Relaxed structures from a DFT study of the etch step CH3F(g) → CH3 (on 1 O) + F (on 1 In and 1 Zn) (CH3F breaking its C-F bond) on bare amorphous InGaZnO4

They can include metastable forms and reference structures, such as a clean host or a free molecule. Learned potentials proposed many of the starting structures, and made any amorphous part.

A slab (CFGa12H9In12O51Zn12), relaxed in r2SCAN+rVV10 with the first 49 atoms held:
98
Lattice="10.829 0 0 0.3179 10.7511 0 0 0 27.5" pbc="T T F"
H 6.159 1.301 6.038
H 9.985 6.903 6
O 6.706 1.677 6.732
H 1.831 8.44 6.737
O 10.09 6.826 6.95
O 8.868 9.608 7.05
H 6.772 5.285 7.134
O 2.513 8.651 7.381
H 3.297 10.146 7.561
Zn 3.717 7.121 7.902
Zn 6.086 3.032 8.03
O 6.423 4.947 7.963
O 2.601 5.678 8.016
In 7.698 0.346 8.124
Zn 0.766 6.134 8.088
Ga 9.493 8.29 8.071
O 3.888 10.652 8.162
O 5.386 7.717 8.442
O 4.489 2.702 9.114
O 0.259 7.92 9.051
O 1.716 3.176 9.243
Zn 1.709 9.127 9.236
Ga 4.83 9.322 9.173
O 7.258 2.042 9.269
In 2.622 1.39 9.402
H 9.552 5.044 9.396
O 10.501 5.272 9.447
O 6.345 10.305 9.376
O 8.415 7.617 9.45
In 3.377 4.463 9.578
In 6.727 6.307 9.645
O 9.246 10.389 9.787
O 0.994 0.127 9.881
O 3.435 8.629 10.243
In 5.629 1.426 10.6
O 8.09 4.944 10.619
O 4.987 5.459 10.582
Ga 10.218 0.599 10.681
O 9.913 2.411 10.734
Zn 8.079 2.971 10.749
In 10.23 7.105 10.838
In 7.68 9.351 10.783
In 0.573 3.853 10.89
O 3.678 0.929 11.12
O 2.184 5.177 11.183
Zn 4.381 7.154 11.381
O 6.287 7.765 11.385
O 6.467 2.804 11.964
Zn 2.419 8.977 11.968
O 6.561 0.065 12.007
O 0.612 8.414 11.979
O 10.435 5.53 12.193
O 8.831 8.291 12.18
Zn 5.692 4.551 12.287
O 1.503 2.47 12.427
Ga 8.696 5.012 12.416
O 9.988 0.285 12.526
Ga 2.922 1.264 12.794
O 3.232 7.311 12.917
Ga 7.112 7.517 13.122
Ga 10.213 9.246 13.072
In 2.363 5.393 13.225
O 7.147 5.663 13.16
O 9.021 3.425 13.282
O 2.862 10.262 13.289
In 10.647 2.03 13.625
O 4.254 4.568 13.598
In 6.394 1.157 13.689
O 4.347 1.679 13.901
O 5.783 8.391 14.245
Zn 3.892 8.464 14.363
O 8.349 7.82 14.556
Ga 4.694 3.287 14.844
O 1.214 4.719 14.822
O 6.53 2.889 14.931
O 10.683 9.57 14.852
O 1.346 1.486 15.03
Ga 8.266 3.394 15
Zn 1.873 10.395 15.003
O 7.472 10.625 15.242
O 9.363 1.949 15.349
Zn 9.039 0.095 15.546
Ga 7.035 8.876 15.535
O 2.508 8.721 15.667
O 8.843 4.943 15.832
Zn 0.808 8.043 15.821
Ga 8.584 6.802 16.096
In 1.952 3.077 16.202
Ga 10.733 5.026 16.16
O 3.897 3.334 16.432
O 10.44 6.831 16.49
O 7.397 7.842 16.994
O 0.452 3.799 17.335
F 9.935 10.722 17.581
H 10.046 1.946 17.956
H 8.367 1.401 18.322
C 9.425 1.157 18.379
H 9.717 0.88 19.387

A slab (CFGa12H9In12O51Zn12), relaxed in r2SCAN+rVV10 with the first 49 atoms held:
98
Lattice="10.829 0 0 0.3179 10.7511 0 0 0 27.5" pbc="T T F"
H 6.159 1.301 6.038
H 9.985 6.903 6
O 6.706 1.677 6.732
H 1.831 8.44 6.737
O 10.09 6.826 6.95
O 8.868 9.608 7.05
H 6.772 5.285 7.134
O 2.513 8.651 7.381
H 3.297 10.146 7.561
Zn 3.717 7.121 7.902
Zn 6.086 3.032 8.03
O 6.423 4.947 7.963
O 2.601 5.678 8.016
In 7.698 0.346 8.124
Zn 0.766 6.134 8.088
Ga 9.493 8.29 8.071
O 3.888 10.652 8.162
O 5.386 7.717 8.442
O 4.489 2.702 9.114
O 0.259 7.92 9.051
O 1.716 3.176 9.243
Zn 1.709 9.127 9.236
Ga 4.83 9.322 9.173
O 7.258 2.042 9.269
In 2.622 1.39 9.402
H 9.552 5.044 9.396
O 10.501 5.272 9.447
O 6.345 10.305 9.376
O 8.415 7.617 9.45
In 3.377 4.463 9.578
In 6.727 6.307 9.645
O 9.246 10.389 9.787
O 0.994 0.127 9.881
O 3.435 8.629 10.243
In 5.629 1.426 10.6
O 8.09 4.944 10.619
O 4.987 5.459 10.582
Ga 10.218 0.599 10.681
O 9.913 2.411 10.734
Zn 8.079 2.971 10.749
In 10.23 7.105 10.838
In 7.68 9.351 10.783
In 0.573 3.853 10.89
O 3.678 0.929 11.12
O 2.184 5.177 11.183
Zn 4.381 7.154 11.381
O 6.287 7.765 11.385
O 6.467 2.804 11.964
Zn 2.419 8.977 11.968
O 6.564 0.067 12.007
O 0.612 8.419 11.972
O 10.432 5.528 12.192
O 8.833 8.293 12.181
Zn 5.69 4.551 12.29
O 1.504 2.468 12.421
Ga 8.695 5.004 12.42
O 9.988 0.292 12.526
Ga 2.925 1.266 12.797
O 3.231 7.311 12.916
Ga 7.112 7.512 13.117
Ga 10.217 9.253 13.066
In 2.364 5.39 13.227
O 7.148 5.661 13.16
O 9.022 3.421 13.299
O 2.872 10.259 13.29
In 10.654 2.037 13.632
O 4.256 4.566 13.603
In 6.402 1.17 13.682
O 4.354 1.68 13.897
O 5.78 8.385 14.241
Zn 3.887 8.475 14.356
O 8.344 7.82 14.555
O 1.207 4.716 14.814
O 10.691 9.58 14.842
O 6.536 2.893 14.937
Ga 4.694 3.283 14.851
O 1.365 1.497 15.022
Ga 8.275 3.39 15.025
Zn 1.879 10.405 15.002
O 7.469 10.632 15.241
O 9.378 1.946 15.372
Zn 9.043 0.101 15.539
Ga 7.034 8.881 15.518
O 2.511 8.731 15.673
O 8.85 4.951 15.839
Zn 0.808 8.06 15.825
Ga 8.587 6.808 16.094
In 1.945 3.081 16.223
Ga 10.744 5.045 16.169
O 3.898 3.317 16.438
O 10.437 6.851 16.492
O 7.406 7.864 16.995
O 0.491 3.862 17.364
F 9.659 10.225 17.547
H 7.711 0.493 18.227
H 8.061 9.466 18.539
C 8.63 10.392 18.538
H 9.144 10.583 19.475

A slab (CFGa12H9In12O51Zn12), relaxed in r2SCAN+rVV10 with the first 49 atoms held:
98
Lattice="10.829 0 0 0.3179 10.7511 0 0 0 27.5" pbc="T T F"
H 6.159 1.301 6.038
H 9.985 6.903 6
O 6.706 1.677 6.732
H 1.831 8.44 6.737
O 10.09 6.826 6.95
O 8.868 9.608 7.05
H 6.772 5.285 7.134
O 2.513 8.651 7.381
H 3.297 10.146 7.561
Zn 3.717 7.121 7.902
Zn 6.086 3.032 8.03
O 6.423 4.947 7.963
O 2.601 5.678 8.016
In 7.698 0.346 8.124
Zn 0.766 6.134 8.088
Ga 9.493 8.29 8.071
O 3.888 10.652 8.162
O 5.386 7.717 8.442
O 4.489 2.702 9.114
O 0.259 7.92 9.051
O 1.716 3.176 9.243
Zn 1.709 9.127 9.236
Ga 4.83 9.322 9.173
O 7.258 2.042 9.269
In 2.622 1.39 9.402
H 9.552 5.044 9.396
O 10.501 5.272 9.447
O 6.345 10.305 9.376
O 8.415 7.617 9.45
In 3.377 4.463 9.578
In 6.727 6.307 9.645
O 9.246 10.389 9.787
O 0.994 0.127 9.881
O 3.435 8.629 10.243
In 5.629 1.426 10.6
O 8.09 4.944 10.619
O 4.987 5.459 10.582
Ga 10.218 0.599 10.681
O 9.913 2.411 10.734
Zn 8.079 2.971 10.749
In 10.23 7.105 10.838
In 7.68 9.351 10.783
In 0.573 3.853 10.89
O 3.678 0.929 11.12
O 2.184 5.177 11.183
Zn 4.381 7.154 11.381
O 6.287 7.765 11.385
O 6.467 2.804 11.964
Zn 2.419 8.977 11.968
O 6.564 0.066 12.009
O 0.616 8.41 11.985
O 10.429 5.526 12.191
O 8.836 8.295 12.176
Zn 5.698 4.557 12.279
O 1.509 2.453 12.367
Ga 8.695 5.004 12.421
O 9.991 0.289 12.535
Ga 2.918 1.263 12.805
O 3.233 7.309 12.92
Ga 7.118 7.514 13.118
Ga 10.22 9.245 13.07
In 2.369 5.383 13.23
O 7.15 5.663 13.16
O 9.012 3.414 13.294
O 2.897 10.244 13.295
In 10.671 2.074 13.603
O 4.268 4.573 13.585
In 6.39 1.184 13.671
O 4.347 1.685 13.914
O 5.795 8.386 14.249
Zn 3.899 8.497 14.336
O 8.364 7.817 14.546
Ga 4.696 3.31 14.847
O 1.208 4.648 14.779
O 1.4 1.503 14.925
O 6.54 2.89 14.939
O 10.683 9.575 14.867
Ga 8.281 3.383 15.031
Zn 1.878 10.412 15.008
O 7.457 10.627 15.239
Zn 9.018 0.115 15.403
O 9.4 1.94 15.365
Ga 7.055 8.861 15.53
O 2.532 8.749 15.677
O 8.877 4.938 15.827
Zn 0.858 8.03 15.824
Ga 10.782 5.003 16.142
Ga 8.624 6.794 16.085
In 1.962 2.97 16.282
H 4.231 0.466 16.392
O 3.903 3.364 16.428
O 10.481 6.819 16.453
O 7.446 7.845 16.992
C 3.919 0.438 17.437
O 0.498 3.82 17.351
F 2.564 0.875 17.487
H 4.25 10.18 17.841
H 4.509 1.136 18.023
